Relaxed structures: I4/mmm La2O2Te(101) on P21/m HfSe3(101)

3 cells of La2O2Te(101) on 2 of HfSe3(101), with [1-1-1] along [010]; the film is strained by +4.1% and −2.7% in the plane and −0.1% along its normal. The learned potential PET-MAD placed the film on the substrate, for up to three pairs of terminations. DFT then relaxed up to 6 Å on each side of the interface, with the rest of the substrate held and the rest of the film rigid, and the same atoms of each slab alone.

The interface (20 Hf, 30 La, 30 O, 60 Se and 15 Te atoms), relaxed in r2SCAN+rVV10:
155
Lattice="-7.4461 0 0 -3.723 -11.5024 0 0 0 56" pbc="T T F"
Se -6.513 -5.861 7.329
Se -2.79 -5.861 7.329
Se -8.375 -2.934 7.592
Se -4.652 -2.934 7.592
Se -8.38 -11.022 8.528
Se -4.657 -11.022 8.528
Hf -6.517 -1.544 8.865
Hf -2.794 -1.544 8.865
Se -6.517 -7.288 9.207
Se -2.794 -7.288 9.207
Hf -8.377 -5.285 9.228
Hf -4.654 -5.285 9.228
Se -6.516 -3.731 10.464
Se -2.793 -3.731 10.464
Se -4.649 -0.605 10.626
Se -0.926 -0.605 10.626
Se -10.239 -9.045 11.816
Se -6.516 -9.045 11.816
Se -8.376 -6.079 12.041
Se -4.653 -6.079 12.041
Hf -6.515 -4.465 13.184
Hf -2.792 -4.465 13.184
Se -4.654 -2.459 13.162
Se -0.931 -2.459 13.162
Se -10.238 -10.429 13.718
Se -6.515 -10.429 13.718
Hf -8.377 -8.422 13.696
Hf -4.654 -8.422 13.696
Se -6.515 -6.813 14.825
Se -2.792 -6.813 14.825
Se -8.377 -3.843 15.079
Se -4.654 -3.843 15.079
Se -6.515 -0.631 16.202
Se -2.792 -0.631 16.202
Se -8.377 -9.164 16.456
Se -4.654 -9.164 16.456
Hf -6.515 -7.554 17.585
Hf -2.792 -7.554 17.585
Se -8.377 -5.547 17.563
Se -4.654 -5.547 17.563
Se -6.515 -2.015 18.119
Se -2.792 -2.015 18.119
Hf -4.654 -0.009 18.097
Hf -0.931 -0.009 18.097
Se -10.238 -9.901 19.226
Se -6.515 -9.901 19.226
Se -8.377 -6.932 19.48
Se -4.654 -6.932 19.48
Se -6.515 -3.719 20.603
Se -2.792 -3.719 20.603
Se -4.654 -0.75 20.857
Se -0.931 -0.75 20.857
Hf -10.238 -10.642 21.986
Hf -6.515 -10.642 21.986
Se -8.377 -8.636 21.964
Se -4.654 -8.636 21.964
Se -6.515 -5.104 22.52
Se -2.792 -5.104 22.52
Hf -8.377 -3.097 22.498
Hf -4.654 -3.097 22.498
Se -6.522 -1.481 23.641
Se -2.78 -1.478 23.632
Se -8.38 -10.004 23.879
Se -4.648 -10.026 23.877
Se -2.776 -6.718 24.834
Se -6.544 -7.037 25.062
Se -8.354 -3.832 25.23
Se -4.644 -3.822 25.206
Se -4.682 -0.262 26.313
Hf -6.492 -2.272 26.397
Hf -2.765 -2.256 26.365
Se -0.915 -0.244 26.503
Hf -4.582 -6.171 26.703
Hf -8.489 -6.163 26.783
Se -6.572 -8.101 27.183
Se -2.848 -7.922 27.75
Se -6.509 -4.681 27.982
Se -2.825 -4.531 28.001
Se -4.514 -1.53 28.293
Se -0.877 -1.742 28.354
La -4.796 -4.635 30.624
La -3.664 -8.479 30.692
La -6.234 -0.822 30.753
O -9.576 -10.12 31.016
O -4.596 -2.419 31.04
O -3.312 -6.288 31.06
Te -6.754 -7.262 31.922
Te -5.555 -11.074 31.982
Te -8.021 -3.446 31.967
O -3.05 -8.303 32.969
O -4.287 -4.453 32.963
O -5.564 -0.623 32.98
La -8.772 -9.855 33.208
La -2.555 -6.021 33.222
La -3.813 -2.185 33.216
La -5.968 -4.987 34.536
La -4.738 -8.823 34.553
La -7.235 -1.156 34.569
O -10.435 -10.376 34.94
O -4.229 -6.544 34.935
O -5.475 -2.707 34.936
Te -6.73 -11.448 35.902
Te -7.971 -7.614 35.902
Te -1.766 -3.779 35.902
O -4.254 -8.656 36.879
O -5.495 -4.822 36.879
O -6.737 -0.988 36.879
La -9.956 -10.218 37.259
La -3.751 -6.384 37.259
La -4.992 -2.55 37.259
La -5.969 -9.183 38.468
La -7.21 -5.349 38.468
La -1.005 -1.515 38.468
O -4.23 -10.738 38.846
O -5.471 -6.904 38.846
O -6.712 -3.069 38.846
Te -9.201 -7.959 39.819
Te -2.996 -4.125 39.819
Te -4.237 -0.291 39.819
O -5.485 -9.002 40.796
O -6.726 -5.168 40.796
O -0.52 -1.333 40.796
La -3.74 -10.563 41.176
La -4.981 -6.729 41.176
La -6.222 -2.895 41.176
La -7.199 -9.528 42.385
La -8.44 -5.694 42.385
La -2.235 -1.86 42.385
O -5.46 -11.083 42.763
O -6.701 -7.249 42.763
O -7.942 -3.415 42.763
Te -2.985 -8.304 43.737
Te -4.226 -4.47 43.737
Te -5.467 -0.636 43.737
O -6.704 -9.363 44.703
O -7.945 -5.529 44.703
O -1.74 -1.695 44.703
La -4.907 -10.907 45.021
La -6.148 -7.073 45.021
La -7.389 -3.239 45.021
La -8.384 -9.887 46.377
La -2.179 -6.053 46.377
La -3.42 -2.219 46.377
O -6.621 -11.44 46.64
O -7.862 -7.606 46.64
O -1.657 -3.772 46.64
Te -4.129 -8.61 47.627
Te -5.37 -4.776 47.627
Te -6.611 -0.942 47.627
O -7.495 -9.61 48.617
O -8.736 -5.776 48.617
O -2.531 -1.942 48.617
La -5.873 -11.208 48.735
La -7.114 -7.374 48.735
La -8.355 -3.54 48.735

The strained slab of I4/mmm La2O2Te(101) alone (30 La, 30 O and 15 Te atoms), relaxed in r2SCAN+rVV10:
75
Lattice="-7.4461 0 0 -3.723 -11.5024 0 0 0 32" pbc="T T F"
La -3.763 -8.514 7.067
La -5.004 -4.679 7.067
La -6.245 -0.845 7.067
O -9.591 -10.111 7.171
O -3.385 -6.277 7.171
O -4.626 -2.443 7.171
Te -5.483 -11.116 8.185
Te -6.724 -7.282 8.185
Te -7.965 -3.447 8.185
O -3.006 -8.277 9.16
O -4.246 -4.442 9.159
O -5.487 -0.609 9.159
La -8.69 -9.831 9.416
La -2.484 -5.997 9.415
La -3.725 -2.163 9.416
La -4.723 -8.815 10.776
La -5.964 -4.981 10.776
La -7.205 -1.147 10.775
O -10.371 -10.358 11.104
O -4.167 -6.524 11.104
O -5.408 -2.69 11.104
Te -6.657 -11.428 12.078
Te -7.898 -7.593 12.078
Te -1.693 -3.759 12.078
O -4.181 -8.636 13.054
O -5.422 -4.802 13.054
O -6.663 -0.968 13.054
La -9.883 -10.198 13.434
La -3.678 -6.364 13.434
La -4.919 -2.529 13.434
La -5.895 -9.163 14.643
La -7.136 -5.329 14.643
La -0.931 -1.495 14.643
O -4.157 -10.718 15.021
O -5.398 -6.883 15.021
O -6.639 -3.049 15.021
Te -9.128 -7.939 15.995
Te -2.923 -4.105 15.995
Te -4.164 -0.271 15.995
O -5.411 -8.982 16.972
O -6.652 -5.148 16.972
O -0.447 -1.313 16.972
La -3.667 -10.543 17.352
La -4.908 -6.709 17.352
La -6.149 -2.875 17.352
La -7.125 -9.508 18.561
La -8.366 -5.674 18.561
La -2.161 -1.84 18.561
O -5.387 -11.063 18.939
O -6.628 -7.229 18.939
O -7.869 -3.395 18.939
Te -2.912 -8.284 19.913
Te -4.153 -4.45 19.913
Te -5.394 -0.616 19.913
O -6.631 -9.343 20.878
O -7.872 -5.509 20.878
O -1.667 -1.675 20.878
La -4.834 -10.887 21.196
La -6.075 -7.053 21.196
La -7.316 -3.219 21.196
La -8.311 -9.867 22.552
La -2.106 -6.033 22.552
La -3.347 -2.199 22.552
O -6.548 -11.42 22.815
O -7.789 -7.586 22.815
O -1.584 -3.752 22.815
Te -4.056 -8.59 23.803
Te -5.297 -4.756 23.803
Te -6.538 -0.922 23.803
O -7.421 -9.59 24.793
O -8.662 -5.756 24.793
O -2.457 -1.922 24.793
La -5.799 -11.188 24.911
La -7.04 -7.354 24.911
La -8.281 -3.52 24.911

The interface (20 Hf, 30 La, 30 O, 60 Se and 15 Te atoms), relaxed in r2SCAN+rVV10:
155
Lattice="-7.4461 0 0 -3.723 -11.5024 0 0 0 60.48" pbc="T T F"
Se -6.515 -5.415 7.677
Se -2.792 -5.415 7.677
Se -6.517 -7.165 9.273
Se -2.794 -7.165 9.273
Hf -8.378 -5.199 9.697
Hf -4.655 -5.199 9.697
Se -6.517 -3.557 10.638
Se -2.794 -3.557 10.638
Se -10.242 -8.999 11.94
Se -6.519 -8.999 11.94
Se -8.379 -6.076 12.258
Se -4.656 -6.076 12.258
Hf -6.519 -4.417 13.345
Hf -2.796 -4.417 13.345
Se -4.661 -2.428 13.352
Se -0.938 -2.428 13.352
Se -10.235 -10.437 13.802
Se -6.512 -10.437 13.802
Hf -8.379 -8.426 13.85
Hf -4.656 -8.426 13.85
Se -6.515 -6.813 14.982
Se -2.792 -6.813 14.982
Se -8.377 -3.843 15.236
Se -4.654 -3.843 15.236
Se -6.515 -0.631 16.359
Se -2.792 -0.631 16.359
Se -8.377 -9.164 16.613
Se -4.654 -9.164 16.613
Hf -6.515 -7.554 17.743
Hf -2.792 -7.554 17.743
Se -8.377 -5.547 17.72
Se -4.654 -5.547 17.72
Se -6.515 -2.015 18.276
Se -2.792 -2.015 18.276
Hf -4.654 -0.009 18.254
Hf -0.931 -0.009 18.254
Se -10.238 -9.901 19.383
Se -6.515 -9.901 19.383
Se -8.377 -6.932 19.637
Se -4.654 -6.932 19.637
Se -6.515 -3.719 20.76
Se -2.792 -3.719 20.76
Se -4.654 -0.75 21.014
Se -0.931 -0.75 21.014
Hf -10.238 -10.642 22.143
Hf -6.515 -10.642 22.143
Se -8.377 -8.636 22.121
Se -4.654 -8.636 22.121
Se -6.515 -5.104 22.677
Se -2.792 -5.104 22.677
Hf -8.377 -3.097 22.655
Hf -4.654 -3.097 22.655
Se -6.515 -1.487 23.784
Se -2.792 -1.487 23.784
Se -8.377 -10.02 24.038
Se -4.654 -10.02 24.038
Se -6.515 -6.808 25.161
Se -2.792 -6.808 25.161
Se -8.377 -3.838 25.415
Se -4.654 -3.838 25.415
Se -4.654 -0.254 26.497
Hf -6.491 -2.219 26.593
Hf -2.816 -2.22 26.592
Se -0.931 -0.226 26.635
Se -6.515 -8.229 27.041
Se -2.794 -8.227 27.044
Hf -4.654 -6.219 27.024
Hf -8.378 -6.236 27.052
Se -6.527 -4.586 28.114
Se -2.782 -4.591 28.111
Se -0.929 -1.675 28.495
Se -4.647 -1.708 28.585
Se -4.673 -7.102 29.628
Se -8.38 -7.045 29.764
Hf -6.469 -5.406 30.705
Hf -2.886 -5.433 30.698
Se -4.644 -3.392 30.771
Se -8.396 -3.49 31.182
Se -4.731 -6.071 32.638
Se -8.425 -5.287 32.738
La -4.374 -8.211 34.881
La -3.176 -4.442 34.861
La -1.921 -0.585 34.881
O -4.079 -10.473 35.1
O -2.768 -6.664 35.23
O -1.607 -2.773 35.15
Te -7.46 -9.47 36.092
Te -4.986 -1.784 36.105
Te -6.233 -5.644 36.238
O -3.765 -8.465 37.113
O -2.53 -4.61 37.112
O -1.303 -0.766 37.071
La -10.719 -10.726 37.344
La -8.247 -3.055 37.349
La -9.455 -6.891 37.397
La -5.443 -7.931 38.718
La -4.207 -4.087 38.712
La -2.977 -0.249 38.715
O -4.922 -10.22 39.068
O -3.683 -6.374 39.083
O -2.439 -2.526 39.068
Te -8.659 -9.138 40.042
Te -7.418 -5.303 40.042
Te -6.178 -1.469 40.042
O -4.943 -8.095 41.019
O -3.702 -4.261 41.019
O -2.461 -0.426 41.019
La -4.439 -10.367 41.399
La -3.198 -6.533 41.399
La -1.957 -2.699 41.399
La -7.898 -11.402 42.608
La -6.657 -7.568 42.608
La -5.416 -3.734 42.608
O -6.159 -9.848 42.986
O -4.918 -6.013 42.986
O -3.677 -2.179 42.986
Te -9.889 -8.792 43.96
Te -8.649 -4.958 43.96
Te -7.407 -1.124 43.96
O -6.173 -7.749 44.937
O -4.932 -3.915 44.937
O -3.691 -0.081 44.937
La -5.669 -10.022 45.316
La -4.428 -6.188 45.316
La -3.187 -2.354 45.316
La -9.128 -11.057 46.525
La -7.887 -7.223 46.525
La -6.646 -3.388 46.525
O -7.389 -9.502 46.903
O -6.148 -5.668 46.903
O -4.907 -1.834 46.903
Te -3.673 -8.447 47.877
Te -2.433 -4.612 47.877
Te -1.192 -0.778 47.877
O -8.633 -11.222 48.843
O -7.392 -7.388 48.843
O -6.151 -3.554 48.843
La -6.836 -9.678 49.161
La -5.595 -5.844 49.161
La -4.354 -2.01 49.161
La -10.314 -10.698 50.517
La -9.072 -6.864 50.517
La -7.832 -3.03 50.517
O -8.55 -9.145 50.78
O -7.309 -5.311 50.78
O -6.068 -1.477 50.78
Te -4.817 -8.141 51.767
Te -3.576 -4.307 51.767
Te -2.335 -0.473 51.767
O -9.424 -10.975 52.757
O -8.183 -7.141 52.757
O -6.942 -3.307 52.757
La -7.802 -9.377 52.875
La -6.561 -5.543 52.875
La -5.32 -1.709 52.875
